Relaxed point defects in Bi2TeO6 (Cmce)

Each is one defect in a periodic cell, named by the atoms that it adds and removes. Nearby atoms may have rearranged, and its site needn't be the most stable one. Unless it was free, the lattice is the bulk crystal's, which may come from another functional.

One O vacancy (Bi16O47Te8, charge +2), loosely relaxed in r2SCAN:
71
Lattice="2.6933 -8.3323 5.3858 2.6933 -8.3323 -5.3858 8.0799 8.3323 0" pbc="T T T"
O 9.195 -0.504 -4.252
O 6.54 -4.217 -4.05
O 9.33 -4.172 -4.032
O 3.826 -8.802 -3.794
O 5.336 -6.519 -3.174
O 8.186 1.839 -3.053
Te 5.394 -8.334 -2.714
Bi 8.007 -5.431 -2.715
Bi 10.712 -2.883 -2.669
Te 8.067 -0.008 -2.695
Bi 2.481 -5.668 -2.616
Bi 5.455 -2.773 -2.519
O 5.48 -10.167 -2.273
O 7.978 -1.838 -2.303
O 6.979 -7.913 -1.638
O 9.685 0.301 -1.597
O 4.01 -4.174 -1.52
O 4.24 0.482 -1.548
O 4.035 -12.424 -1.368
O 9.424 -4.158 -1.342
O 6.73 -4.092 -1.329
O 9.385 4.104 -1.334
O 6.752 -12.508 -1.181
O 4.278 -7.88 -1.131
O 9.68 -7.915 -1.092
O 6.952 0.483 -1.112
O 8.161 -10.127 -0.36
O 5.483 -1.821 -0.431
O 10.982 -1.837 -0.373
O 8.173 6.476 -0.392
Bi 5.287 -11.088 -0.172
Bi 2.676 -2.907 -0.127
Bi 2.935 2.66 -0.079
Te 2.719 -8.335 0.018
Te 8.07 -8.287 -0.025
Bi 10.881 -5.443 0.033
Bi 8.115 -2.891 -0.023
Te 5.395 0.005 0.007
Te 8.086 8.305 0.012
Bi 5.424 -5.453 0.095
Bi 8.012 2.88 0.126
O 7.973 -6.443 0.306
O 2.618 -6.492 0.351
O 5.25 1.845 0.399
O 5.291 -14.881 0.47
O 6.471 -8.655 1.07
O 3.821 -0.466 1.088
O 9.218 -0.431 1.096
O 4.043 -4.172 1.345
O 9.54 -4.187 1.336
O 4.246 -12.558 1.359
O 6.78 -4.172 1.35
O 9.386 4.162 1.351
O 3.802 -8.705 1.615
O 9.141 -8.58 1.627
O 6.507 -0.392 1.572
O 5.296 -6.466 2.331
O 8.046 1.833 2.323
Bi 8.158 -5.452 2.563
Bi 2.694 -5.448 2.605
Te 5.386 -8.309 2.69
Te 8.095 0.003 2.699
Bi 5.363 -2.907 2.827
Bi 10.793 -2.878 2.788
O 5.485 -10.133 3.077
O 8.149 -1.832 3.074
O 9.671 0.4 3.812
O 6.77 -4.228 4.009
O 9.417 -4.123 4.035
O 4.273 -7.91 4.3
Bi 8.023 -2.877 5.29

One Bi vacancy (Bi15O48Te8, charge -3), loosely relaxed in r2SCAN:
71
Lattice="2.6933 -8.3323 5.3858 2.6933 -8.3323 -5.3858 8.0799 8.3323 0" pbc="T T T"
Bi 5.249 -5.427 -5.223
O 9.16 -0.162 -4.315
O 6.765 -4.208 -4.029
O 3.792 -8.578 -3.771
O 5.542 -6.489 -3.03
Bi 8.098 -5.496 -2.806
Te 5.404 -8.316 -2.694
Te 8.093 0.045 -2.684
Bi 5.293 -2.936 -2.628
Bi 10.782 -2.921 -2.646
O 5.413 -10.149 -2.364
O 8.28 -1.79 -2.35
O 7.015 -8.023 -1.579
O 4.332 0.283 -1.64
O 9.631 0.523 -1.57
O 4.049 -12.496 -1.365
O 6.69 -12.487 -1.369
O 6.77 -4.205 -1.377
O 9.456 -4.168 -1.347
O 4.095 -4.114 -1.26
O 9.321 4.256 -1.261
O 4.314 -7.938 -1.089
O 9.698 -7.912 -1.097
O 7.003 0.297 -1.055
O 10.773 -1.788 -0.466
O 8.249 -10.178 -0.404
O 5.49 -1.859 -0.303
O 8.1 6.553 -0.262
Bi 2.681 -2.937 -0.106
Bi 8.068 -2.922 -0.104
Te 5.4 -16.599 -0.003
Bi 5.358 -11.235 0.022
Te 8.126 -8.361 0.002
Te 2.687 -8.311 -0.037
Bi 5.317 -5.442 0.002
Te 5.39 -0.025 0.006
Bi 8.141 2.886 -0.008
O 5.392 -14.756 0.176
Bi 10.88 -5.421 0.184
O 5.321 1.812 0.324
O 2.669 -6.516 0.437
O 8.016 -6.544 0.396
O 6.55 -8.815 1.101
O 3.795 -0.401 1.078
O 9.191 -0.421 1.09
O 6.803 -12.35 1.266
O 6.693 -4.186 1.322
O 12.002 -3.992 1.282
O 6.758 4.13 1.318
O 4.02 -4.236 1.376
O 9.368 -4.191 1.36
O 9.446 4.097 1.363
O 3.842 -8.796 1.528
O 9.231 -8.787 1.586
O 6.466 -0.339 1.635
O 5.361 -6.565 2.293
O 8.062 1.821 2.305
O 10.49 -6.474 2.375
Bi 8.041 -5.478 2.605
Te 5.41 -8.388 2.667
Bi 2.677 -5.476 2.679
Te 8.089 -0.003 2.683
Bi 5.342 -2.909 2.751
Bi 10.791 -2.903 2.771
O 5.449 -10.222 3.033
O 8.083 -1.837 3.059
O 9.704 0.315 3.729
O 6.673 -4.16 4.042
O 9.365 -4.183 4.026
O 4.326 -8.027 4.258
Bi 8.023 -2.917 5.3

One Te vacancy (Bi16O48Te7, charge -6), loosely relaxed in r2SCAN:
71
Lattice="2.6933 -8.3323 5.3858 2.6933 -8.3323 -5.3858 8.0799 8.3323 0" pbc="T T T"
Bi 5.345 -5.499 -5.31
O 9.11 -0.688 -4.106
O 4.099 -4.117 -4.004
O 6.744 -4.141 -4.02
O 3.959 -9.094 -3.581
O 5.26 -6.599 -3.098
O 8.121 1.781 -3.106
Bi 2.726 -5.511 -2.926
Bi 8.126 -5.421 -2.754
Bi 10.724 -2.791 -2.797
Te 5.409 -8.435 -2.663
Te 8.089 -0.075 -2.712
Bi 5.391 -2.852 -2.529
O 5.819 -10.205 -2.127
O 7.876 -1.846 -2.133
O 4.395 0.258 -1.658
O 6.99 -7.887 -1.609
O 9.682 0.367 -1.575
O 9.411 -4.139 -1.452
O 4.064 -12.424 -1.399
O 1.38 -4.257 -1.414
O 6.76 -12.505 -1.279
O 6.729 -4.165 -1.315
O 4.041 -4.091 -1.345
O 9.633 -7.904 -1.095
O 6.991 0.5 -1.09
O 4.347 -8.001 -1.016
O 8.23 -10.145 -0.374
O 10.833 -1.828 -0.406
O 5.545 -1.842 -0.338
O 8.259 6.044 -0.317
Bi 2.301 -2.699 -0.092
Bi 5.364 -11.234 -0.018
Te 2.698 -8.332 -0.002
Te 8.063 -8.321 0.004
Bi 5.274 -5.379 0.036
Bi 8.185 -2.96 -0.043
Te 5.414 -0.014 -0.011
Bi 8.092 2.908 0.011
Bi 11.157 -5.619 0.082
O 5.218 -14.357 0.306
O 7.936 -6.495 0.339
O 2.647 -6.503 0.4
O 5.245 1.81 0.361
O 9.13 -0.333 1.009
O 6.488 -8.835 1.081
O 3.845 -0.429 1.091
O 9.425 -4.25 1.337
O 6.735 -4.176 1.31
O 6.696 4.177 1.269
O 4.053 -4.196 1.445
O 12.078 -4.071 1.408
O 9.393 4.104 1.39
O 3.796 -8.698 1.573
O 9.093 -8.605 1.643
O 6.485 -0.44 1.604
O 5.6 -6.49 2.133
O 7.662 1.876 2.125
Bi 8.07 -5.487 2.525
Te 5.391 -8.262 2.708
Bi 5.336 -2.912 2.744
Te 8.067 0.102 2.658
Bi 2.718 -5.519 2.779
Bi 10.724 -2.814 2.928
O 5.361 -10.12 3.092
O 8.209 -1.737 3.088
O 9.522 0.751 3.573
O 6.711 -4.199 4.014
O 9.358 -4.209 4.002
O 4.384 -7.664 4.118
Bi 8.077 -2.849 5.301

One interstitial O atom (Bi16O49Te8, charge -2), loosely relaxed in r2SCAN:
73
Lattice="2.6933 -8.3323 5.3858 2.6933 -8.3323 -5.3858 8.0799 8.3323 0" pbc="T T T"
O 9.234 -0.513 -4.359
O 6.629 -4.213 -4.064
O 9.34 -4.157 -3.994
O 3.812 -8.663 -3.787
O 6.973 -1.515 -3.43
O 5.5 -6.562 -3.048
O 8.45 1.77 -3.01
Te 8.049 -0.103 -2.788
Te 5.454 -8.409 -2.738
Bi 2.538 -5.567 -2.711
Bi 7.954 -5.437 -2.68
Bi 5.217 -2.867 -2.663
Bi 10.693 -2.854 -2.551
O 5.388 -10.259 -2.433
O 2.837 -1.837 -2.268
O 8.815 -1.586 -1.853
O 7.145 -8.353 -1.82
O 4.327 0.403 -1.596
O 6.691 -4.069 -1.412
O 9.887 0.627 -1.446
O 9.326 4.131 -1.354
O 6.686 -12.473 -1.318
O 9.681 -7.831 -1.272
O 3.92 -4.199 -1.281
O 9.383 -4.175 -1.305
O 12.061 -4.208 -1.308
O 6.986 0.448 -1.225
O 4.524 -8.004 -1.048
O 5.585 -1.82 -0.467
O 11.058 -1.85 -0.374
O 8.269 6.473 -0.406
O 8.384 -10.081 -0.33
O 7.589 -6.413 -0.152
Te 8.109 -8.219 -0.094
Bi 7.993 -2.859 -0.066
Bi 5.248 -11.258 -0.04
Bi 10.568 -11.15 0.044
Te 2.837 -8.331 -0.007
Bi 2.575 -2.946 -0.034
Te 0.046 -0.033 -0.035
Te 5.445 -0.007 -0.045
Bi 7.952 -13.796 0.077
Bi 5.264 -5.478 0.075
Bi 10.704 -5.527 0.139
Bi 7.906 2.878 0.072
O 5.329 -14.871 0.34
O 5.428 1.806 0.374
O 2.976 -6.535 0.535
O 3.841 -0.465 1.003
O 9.346 -0.46 1.109
O 6.667 -8.782 1.153
O 6.634 -12.581 1.316
O 9.26 -7.555 1.299
O 9.382 4.071 1.313
O 9.353 -4.266 1.357
O 3.977 -4.159 1.418
O 12.043 -4.201 1.368
O 6.628 -4.148 1.358
O 6.637 -0.44 1.462
O 3.933 -8.838 1.589
O 8.219 1.801 2.24
O 5.433 -6.533 2.288
Bi 2.597 -5.477 2.628
Bi 7.914 -5.427 2.64
Te 8.157 -0.021 2.632
Te 5.454 -8.359 2.681
Bi 5.266 -2.877 2.777
Bi 10.627 -2.933 2.784
O 8.182 -1.833 3.066
O 9.735 0.328 3.761
O 6.632 -4.169 4.04
O 9.326 -4.219 4.013
O 4.325 -7.934 4.257

One interstitial O atom (Bi16O49Te8, charge -1, atomic moments summing to 0.9 μB), loosely relaxed in r2SCAN:
73
Lattice="2.6933 -8.3323 5.3858 2.6933 -8.3323 -5.3858 8.0799 8.3323 0" pbc="T T T"
O 9.223 -0.421 -4.333
O 6.649 -4.211 -4.065
O 9.364 -4.187 -4.009
O 3.81 -8.655 -3.799
O 7.153 -1.574 -3.254
O 5.509 -6.566 -3.03
O 8.406 1.894 -2.987
Te 5.439 -8.414 -2.736
Bi 2.54 -5.52 -2.731
Bi 7.962 -5.445 -2.696
Bi 5.201 -2.875 -2.65
Te 8.128 0.022 -2.744
Bi 10.737 -2.909 -2.601
O 5.364 -10.269 -2.45
O 2.826 -1.834 -2.278
O 8.758 -1.636 -1.937
O 7.108 -8.384 -1.757
O 4.32 0.416 -1.594
O 9.82 0.55 -1.517
O 6.681 -4.093 -1.401
O 9.337 4.162 -1.36
O 6.692 -12.484 -1.318
O 9.659 -7.819 -1.268
O 3.933 -4.174 -1.291
O 9.39 -4.188 -1.32
O 12.074 -4.226 -1.33
O 7.017 0.454 -1.202
O 4.462 -8.009 -1.07
O 5.57 -1.819 -0.466
O 10.99 -1.858 -0.397
O 8.223 6.491 -0.386
O 8.443 -10.081 -0.222
Bi 5.257 -11.252 -0.062
Te 8.115 -8.232 -0.075
O 7.639 -6.418 -0.069
Bi 10.624 -11.194 -0.001
Te 2.802 -8.349 -0.019
Bi 2.579 -2.921 -0.037
Bi 7.991 -2.901 -0.042
Te 5.439 -0.008 -0.041
Bi 7.965 -13.801 0.085
Bi 5.274 -5.483 0.053
Bi 10.71 -5.5 0.111
Bi 7.935 2.856 0.058
O 5.345 -14.84 0.332
O 5.437 1.806 0.37
O 2.88 -6.534 0.451
O 3.843 -0.463 1.021
O 9.313 -0.456 1.091
O 6.653 -8.778 1.158
O 6.637 -12.562 1.319
O 12.051 -4.169 1.344
O 9.394 4.073 1.315
O 9.278 -7.687 1.367
O 9.35 -4.252 1.35
O 3.991 -4.163 1.4
O 6.631 -4.156 1.355
O 6.616 -0.446 1.477
O 3.91 -8.818 1.574
O 8.199 1.806 2.234
O 5.409 -6.526 2.279
Bi 2.621 -5.498 2.61
Bi 7.931 -5.451 2.63
Te 8.14 -0.013 2.638
Te 5.445 -8.351 2.675
Bi 5.272 -2.897 2.771
Bi 10.634 -2.914 2.785
O 8.179 -1.829 3.066
O 9.718 0.352 3.766
O 6.653 -4.182 4.032
O 9.331 -4.22 4.011
O 4.318 -7.934 4.251
Te 2.734 -8.338 5.351

One interstitial Bi atom (Bi17O48Te8, charge +5), loosely relaxed in r2SCAN:
73
Lattice="2.6933 -8.3323 5.3858 2.6933 -8.3323 -5.3858 8.0799 8.3323 0" pbc="T T T"
O 9.141 0.048 -4.348
O 6.704 -4.273 -3.972
O 3.974 -4.133 -3.968
O 3.739 -8.69 -3.793
O 5.339 -6.506 -3.019
O 8.002 1.989 -2.937
Te 5.345 -8.342 -2.708
Bi 2.61 -5.341 -2.688
Bi 5.255 -2.802 -2.593
Bi 10.793 -2.833 -2.615
O 8.235 -1.665 -2.499
Te 8.099 0.191 -2.538
Bi 8.006 -5.529 -2.388
O 5.362 -10.172 -2.345
O 2.927 -1.814 -2.327
O 7.049 -8.066 -1.712
O 4.346 0.448 -1.585
O 9.691 0.524 -1.501
O 6.79 3.841 -1.504
O 6.672 -4.129 -1.35
O 9.395 -4.116 -1.363
O 4.021 -12.434 -1.302
O 6.706 -12.412 -1.278
O 1.337 -4.067 -1.286
O 3.982 -4.088 -1.295
O 9.785 -8.099 -1.013
O 4.344 -7.915 -1.05
O 6.987 0.411 -0.983
O 5.425 -1.868 -0.383
O 10.886 -1.813 -0.427
O 8.262 -10.136 -0.289
O 7.836 6.578 -0.271
Te 7.98 -8.292 -0.058
Bi 8.018 -2.822 -0.09
Bi 5.306 -11.113 -0.035
Te 2.786 -8.337 0.033
Bi 2.694 -2.792 0.005
Te 5.363 -0.048 0.017
Bi 5.396 3.802 -0.041
Bi 10.645 -9.881 0.117
O 7.99 -6.416 0.072
Bi 5.259 -5.391 0.061
Bi 10.809 -5.349 0.058
Bi 7.705 -13.92 0.162
Bi 8.491 2.723 0.153
O 5.509 -14.727 0.29
O 2.685 -6.499 0.464
O 5.287 1.787 0.531
O 6.5 -8.64 1.062
O 3.786 -0.424 1.089
O 9.24 -0.428 1.082
O 6.71 -4.108 1.286
O 9.388 -4.096 1.278
O 1.428 -4.166 1.419
O 4.047 -4.094 1.396
O 12.073 -4.085 1.384
O 6.852 3.991 1.354
O 9.25 -8.554 1.507
O 3.842 -8.81 1.626
O 6.522 -0.464 1.586
O 5.32 -6.505 2.328
Bi 8.031 -5.568 2.277
O 7.993 1.834 2.333
Te 8.148 0.016 2.606
Te 5.428 -8.321 2.707
Bi 2.746 -5.389 2.742
Bi 5.371 -2.885 2.772
Bi 10.689 -2.882 2.789
O 8.218 -1.778 3.175
O 9.712 0.486 3.768
O 6.656 -4.45 3.903
O 4.37 -8.066 4.342
Te 2.744 -8.255 5.345

One interstitial Bi atom (Bi17O48Te8, charge +3), loosely relaxed in r2SCAN:
73
Lattice="2.6933 -8.3323 5.3858 2.6933 -8.3323 -5.3858 8.0799 8.3323 0" pbc="T T T"
Bi 5.213 -5.508 -5.254
O 9.295 -0.384 -4.405
O 3.87 -8.774 -4.016
O 3.971 -4.158 -3.959
O 6.638 -4.232 -4
O 5.249 -6.525 -3.017
O 8.137 1.741 -2.936
Te 5.356 -8.356 -2.697
Bi 8.038 -5.48 -2.715
Bi 5.38 -2.881 -2.658
Te 8.177 -0.118 -2.745
Bi 2.578 -5.372 -2.593
O 8.173 -1.964 -2.467
O 5.399 -10.189 -2.358
Bi 10.769 -2.864 -2.163
O 2.836 -1.715 -2.232
O 6.948 -7.988 -1.581
O 9.794 0.042 -1.641
O 4.404 0.425 -1.547
O 6.676 -12.504 -1.327
O 6.709 -4.166 -1.336
O 4.069 -4.138 -1.35
O 6.781 4.366 -1.258
O 12.108 -4.253 -1.19
O 9.381 -4.247 -1.243
O 1.318 -3.831 -1.245
O 4.285 -8.014 -1.058
O 9.595 -7.866 -1.136
O 7.111 0.155 -1.027
O 8.2 -10.187 -0.376
O 5.364 -1.932 -0.323
Te 5.434 -16.377 -0.097
Bi 3.029 -2.764 -0.061
O 10.951 -1.899 -0.113
Bi 5.403 -11.258 0.015
Bi 10.362 -11.173 -0.046
Te 8.065 -8.33 -0.002
Bi 5.429 -5.52 0.035
Bi 7.963 -2.926 -0.031
Te 5.439 -0.086 0.029
Te 2.726 -8.331 0.05
Bi 7.791 2.358 0.075
Bi 10.73 -5.561 0.165
O 2.452 -6.504 0.277
Bi 8.029 5.376 0.261
O 7.999 -6.5 0.413
O 5.598 1.758 0.374
O 5.437 -14.63 0.494
O 6.552 -8.797 1.12
O 3.84 -0.31 1.099
O 9.28 -0.449 1.228
O 4.088 -4.247 1.326
O 6.713 -4.189 1.334
O 6.664 3.944 1.349
O 9.347 -4.219 1.36
O 12.064 -4.195 1.427
O 9.268 -8.736 1.536
O 1.346 -4.161 1.453
O 6.556 -0.554 1.589
O 3.853 -8.492 1.653
O 7.912 1.778 2.2
O 5.68 -6.441 2.265
Bi 10.652 -2.81 2.464
Bi 7.951 -5.507 2.626
Bi 2.62 -5.44 2.579
Te 5.477 -8.247 2.715
Bi 5.286 -2.93 2.747
Te 8.079 -0.004 2.75
O 8.215 -1.783 3.223
O 9.506 0.823 3.901
O 6.648 -4.185 4.011
O 4.333 -7.515 4.19
O 10.98 -1.263 4.298

One interstitial Bi atom (Bi17O48Te8, charge +4, atomic moments summing to 0.9 μB), loosely relaxed in r2SCAN:
73
Lattice="2.6933 -8.3323 5.3858 2.6933 -8.3323 -5.3858 8.0799 8.3323 0" pbc="T T T"
Bi 5.054 -5.592 -5.222
O 9.164 0.091 -4.315
O 3.967 -4.131 -3.982
O 6.632 -4.342 -3.903
O 3.735 -8.699 -3.784
O 5.294 -6.513 -3.001
O 8.023 1.996 -2.923
Te 5.337 -8.349 -2.7
Bi 2.633 -5.359 -2.696
Bi 10.79 -2.873 -2.641
Bi 5.309 -2.842 -2.616
O 8.211 -1.661 -2.517
Te 8.099 0.198 -2.532
O 5.366 -10.178 -2.352
Bi 8.036 -5.526 -2.448
O 2.909 -1.83 -2.337
O 7.028 -8.065 -1.701
O 4.328 0.451 -1.603
O 9.692 0.503 -1.498
O 6.875 3.816 -1.521
O 6.69 -12.421 -1.278
O 1.388 -4.072 -1.281
O 4.026 -4.106 -1.306
O 6.707 -4.122 -1.342
O 9.397 -4.121 -1.341
O 12.093 -4.124 -1.308
O 9.752 -8.043 -1.035
O 4.339 -7.941 -1.037
O 6.986 0.422 -0.988
O 5.411 -1.823 -0.369
O 10.865 -1.824 -0.414
O 8.273 -10.12 -0.279
O 7.817 6.575 -0.244
Te 7.962 -8.278 -0.052
Bi 8.036 -2.832 -0.081
Bi 5.391 3.988 -0.055
Bi 5.301 -11.132 -0.045
Te 2.777 -8.35 0.04
Bi 5.305 -5.412 0.049
Bi 2.752 -2.798 -0.012
Te 5.35 0.005 0.015
Bi 10.649 -9.799 0.103
O 7.953 -6.41 0.1
Bi 10.8 -5.357 0.058
Bi 8.461 2.74 0.147
O 5.521 -14.729 0.281
O 2.681 -6.512 0.46
O 5.29 1.862 0.456
O 6.479 -8.649 1.054
O 3.766 -0.363 1.083
O 9.223 -0.427 1.084
O 6.733 -4.124 1.271
O 9.388 -4.101 1.281
O 1.45 -4.158 1.403
O 4.072 -4.127 1.389
O 12.073 -4.107 1.384
O 6.869 3.944 1.447
O 9.233 -8.496 1.516
O 3.824 -8.819 1.634
O 6.501 -0.397 1.596
O 5.279 -6.529 2.317
Bi 8.048 -5.575 2.32
O 8.036 1.847 2.343
Te 8.135 0.026 2.6
Te 5.416 -8.34 2.704
Bi 2.753 -5.408 2.727
Bi 5.394 -2.93 2.772
Bi 10.709 -2.917 2.798
O 8.184 -1.77 3.171
O 6.586 -4.511 3.84
O 9.697 0.463 3.792
O 4.366 -8.098 4.346
Te 2.75 -8.256 5.36

One interstitial Te atom (Bi16O48Te9, charge +6), loosely relaxed in r2SCAN:
73
Lattice="2.6933 -8.3323 5.3858 2.6933 -8.3323 -5.3858 8.0799 8.3323 0" pbc="T T T"
Bi 5.41 -5.482 -5.357
Te 2.717 -8.226 -5.345
O 9.2 -0.395 -4.361
O 4.095 -4.194 -4.059
O 6.754 -4.187 -4.053
O 9.454 -3.757 -4.037
O 3.748 -8.733 -3.766
O 5.153 -6.466 -2.996
O 7.954 1.731 -2.939
Bi 2.805 -5.477 -2.789
Te 8.084 -0.119 -2.795
Te 5.371 -8.295 -2.672
Bi 8.107 -5.409 -2.737
Bi 5.411 -2.927 -2.663
O 8.209 -1.922 -2.392
O 5.51 -10.119 -2.333
Bi 10.766 -2.702 -2.276
O 6.966 -7.8 -1.591
O 4.345 0.434 -1.56
O 9.626 0.332 -1.487
O 6.731 -4.222 -1.356
O 4.061 -4.136 -1.365
O 4.066 -12.49 -1.316
O 9.425 -4.173 -1.313
O 1.304 -4.001 -1.275
O 4.307 -8.042 -1.018
O 9.662 -7.926 -1.017
O 7.039 0.052 -1.015
O 8.087 -10.133 -0.408
O 8.182 6.527 -0.433
O 5.275 -1.87 -0.263
Bi 5.505 -11.229 -0.061
Bi 10.338 -10.979 -0.096
Bi 7.984 -2.928 -0.051
Bi 3.06 -2.658 -0.104
O 10.814 -1.878 -0.061
Te 8.01 -8.286 0.016
Bi 8.215 1.66 -0.01
Te 8.067 4.682 0.01
Te 2.79 -8.328 0.076
Bi 5.385 -5.491 0.058
Bi 10.808 -5.461 0.096
Te 5.358 -0.009 0.071
O 2.572 -6.483 0.339
O 5.653 1.818 0.327
O 5.338 -14.737 0.419
O 8.022 -6.473 0.458
O 9.073 -0.163 1.037
O 6.446 -8.69 1.088
O 3.723 -0.179 1.067
O 4.013 -4.183 1.333
O 6.708 -4.208 1.327
O 4.073 -12.48 1.372
O 9.419 -4.155 1.36
O 1.275 -3.841 1.362
O 9.187 -8.838 1.55
O 3.75 -8.617 1.72
O 6.46 -0.449 1.655
Bi 10.793 -2.731 2.349
O 7.965 1.816 2.289
O 5.365 -6.457 2.395
Bi 8.035 -5.473 2.607
Te 5.432 -8.29 2.739
Bi 2.723 -5.419 2.672
Bi 5.341 -2.902 2.685
Te 8.025 0.003 2.807
O 5.487 -10.123 3.067
O 8.203 -1.819 3.064
O 9.682 0.448 3.831
O 4.053 -4.215 4.031
O 6.692 -4.124 4.009
O 9.443 -3.959 4.11
O 4.295 -7.926 4.353

One interstitial Te atom (Bi16O48Te9, charge +4), loosely relaxed in r2SCAN:
73
Lattice="2.6933 -8.3323 5.3858 2.6933 -8.3323 -5.3858 8.0799 8.3323 0" pbc="T T T"
O 9.243 -0.356 -4.417
O 4.105 -4.264 -4.026
O 6.781 -4.232 -4.041
O 3.804 -8.739 -3.882
O 5.22 -6.488 -3.118
Bi 8.162 -5.469 -2.761
Te 8.136 -0.191 -2.78
O 8.128 1.673 -2.834
Te 5.327 -8.295 -2.672
Bi 2.801 -5.576 -2.746
Bi 5.446 -2.978 -2.653
O 8.068 -2.04 -2.584
O 5.315 -10.077 -2.144
Bi 10.909 -2.621 -2.106
O 6.904 -7.804 -1.574
O 9.714 -0.218 -1.566
O 4.382 0.236 -1.566
O 4.006 -4.188 -1.403
O 6.708 -4.247 -1.346
O 9.437 -4.183 -1.31
O 9.589 -7.806 -1.183
O 4.147 -7.76 -1.136
O 12.115 -4.175 -1.108
O 7.071 -0.005 -1.029
O 9.188 4.376 -0.896
O 8.404 6.863 -0.837
O 8.141 -10.099 -0.459
O 5.343 -2.025 -0.28
Bi 7.864 2.089 -0.165
Te 5.442 -16.462 -0.069
Bi 10.297 -10.966 -0.094
Bi 7.978 -2.941 -0.091
Bi 2.955 -2.776 -0.118
Bi 8.059 -13.842 0.005
Te 8.041 -8.247 -0.03
O 11.212 -1.799 0.009
Bi 5.478 -11.253 0.108
Te 2.707 -8.276 0.077
Bi 5.419 -5.521 0.066
Te 5.392 -0.18 0.054
O 2.175 -6.489 0.191
Bi 10.766 -5.464 0.199
O 5.542 1.659 0.341
Te 7.901 5.135 0.343
O 5.411 -14.675 0.433
O 8.029 -6.429 0.433
O 6.472 -8.684 1.038
O 9.32 -0.564 1.241
O 3.816 -0.435 1.183
O 6.928 3.695 1.174
O 4.01 -4.25 1.281
O 6.71 -4.163 1.327
O 9.387 -4.134 1.376
O 9.226 -8.737 1.479
O 4.061 -12.539 1.566
O 1.386 -3.729 1.61
O 6.559 -0.598 1.592
O 3.81 -8.054 1.653
O 8.025 1.714 2.08
O 5.758 -6.391 2.389
Bi 10.701 -2.744 2.508
Bi 7.937 -5.458 2.616
Bi 2.524 -5.338 2.616
Te 5.459 -8.231 2.703
Bi 5.242 -2.918 2.687
Te 8.094 -0.021 2.729
O 5.325 -10.073 2.945
O 8.216 -1.787 3.221
O 9.594 0.679 3.853
O 3.979 -4.201 4.013
O 6.65 -4.08 3.984
O 4.35 -7.61 4.246
O 9.459 -3.775 4.194

One interstitial Te atom (Bi16O48Te9, charge +5, atomic moments summing to 0.8 μB), loosely relaxed in r2SCAN:
73
Lattice="2.6933 -8.3323 5.3858 2.6933 -8.3323 -5.3858 8.0799 8.3323 0" pbc="T T T"
Te 2.724 -8.295 -5.34
O 9.178 -0.386 -4.361
O 4.072 -4.188 -4.062
O 6.726 -4.194 -4.067
O 9.414 -3.73 -3.982
O 3.758 -8.744 -3.743
O 5.136 -6.449 -2.994
O 7.958 1.717 -2.874
Bi 2.78 -5.467 -2.78
Bi 8.14 -5.355 -2.77
Te 8.073 -0.14 -2.794
Te 5.375 -8.271 -2.662
Bi 5.408 -2.93 -2.661
O 8.184 -1.951 -2.42
O 5.536 -10.093 -2.324
Bi 10.768 -2.659 -2.308
O 6.968 -7.769 -1.594
O 4.34 0.433 -1.567
O 9.648 0.232 -1.505
O 6.746 -4.207 -1.359
O 4.059 -4.138 -1.365
O 4.048 -12.466 -1.305
O 9.44 -4.158 -1.297
O 1.331 -3.925 -1.345
O 6.999 -0.053 -1.053
O 4.318 -8.022 -1.004
O 9.664 -7.89 -1.035
O 8.085 -10.107 -0.424
O 8.164 6.436 -0.347
O 5.244 -1.879 -0.242
Bi 5.48 -11.204 -0.055
Bi 10.378 -10.98 -0.101
Bi 3.01 -2.647 -0.122
O 10.875 -1.891 -0.073
Bi 8.057 -13.81 0.021
Te 8.016 -8.265 0.006
Bi 8.012 -2.916 -0.047
Bi 8.193 1.585 -0.021
Te 8.067 4.491 0.034
Te 2.793 -8.349 0.075
Bi 5.406 -5.473 0.064
Bi 10.81 -5.426 0.098
Te 5.348 -0.017 0.056
O 2.537 -6.504 0.327
O 5.693 1.814 0.275
O 5.356 -14.794 0.411
O 8.025 -6.457 0.463
O 6.448 -8.662 1.076
O 9.117 -0.264 1.083
O 3.724 -0.124 1.069
O 4.025 -4.166 1.317
O 6.725 -4.187 1.331
O 4.069 -12.469 1.375
O 9.435 -4.139 1.374
O 1.343 -3.765 1.412
O 9.18 -8.819 1.538
O 6.47 -0.418 1.631
O 3.76 -8.603 1.718
O 8.016 1.808 2.28
O 5.346 -6.449 2.409
Bi 10.805 -2.72 2.431
Bi 2.685 -5.361 2.636
Bi 8.056 -5.431 2.637
Te 5.431 -8.284 2.729
Bi 5.341 -2.879 2.689
Te 8.04 -0.006 2.809
O 5.508 -10.125 3.027
O 8.122 -1.833 3.069
O 9.703 0.369 3.82
O 4.03 -4.185 4.024
O 6.672 -4.12 4.016
O 9.396 -3.88 4.072
O 4.315 -8.013 4.369
